Relaxed crystal structures

Pd4Sn (Cmmm), relaxed in r2SCAN:
{"group": "Cmmm", "cell": {"a": 4.003, "b": 11.11, "c": 3.91}, "sites": [["Pd", "4i", 0, 0.3412, 0], ["Pd", "4j", 0, 0.1609, 0.5], ["Sn", "2a", 0, 0, 0]]}

Pt4Ge (Cmmm), relaxed in r2SCAN:
{"group": "Cmmm", "cell": {"a": 3.991, "b": 10.439, "c": 3.863}, "sites": [["Pt", "4i", 0, 0.3514, 0], ["Pt", "4j", 0, 0.1505, 0.5], ["Ge", "2a", 0, 0, 0]]}

Pt4Si (Cmmm), relaxed in r2SCAN:
{"group": "Cmmm", "cell": {"a": 3.968, "b": 10.122, "c": 3.845}, "sites": [["Pt", "4i", 0, 0.3569, 0], ["Pt", "4j", 0, 0.1449, 0.5], ["Si", "2a", 0, 0, 0]]}

Pd4Ge (Cmmm), relaxed in r2SCAN:
{"group": "Cmmm", "cell": {"a": 4.025, "b": 9.991, "c": 3.929}, "sites": [["Pd", "4i", 0, 0.3527, 0], ["Pd", "4j", 0, 0.1496, 0.5], ["Ge", "2a", 0, 0, 0]]}

Ir4Ge (Cmmm), relaxed in r2SCAN:
{"group": "Cmmm", "cell": {"a": 4.005, "b": 10.002, "c": 3.822}, "sites": [["Ir", "4i", 0, 0.3554, 0], ["Ir", "4j", 0, 0.1649, 0.5], ["Ge", "2a", 0, 0, 0]]}

Rh4Ge (Cmmm), relaxed in r2SCAN:
{"group": "Cmmm", "cell": {"a": 3.946, "b": 9.748, "c": 3.885}, "sites": [["Rh", "4i", 0, 0.35, 0], ["Rh", "4j", 0, 0.1574, 0.5], ["Ge", "2a", 0, 0, 0]]}
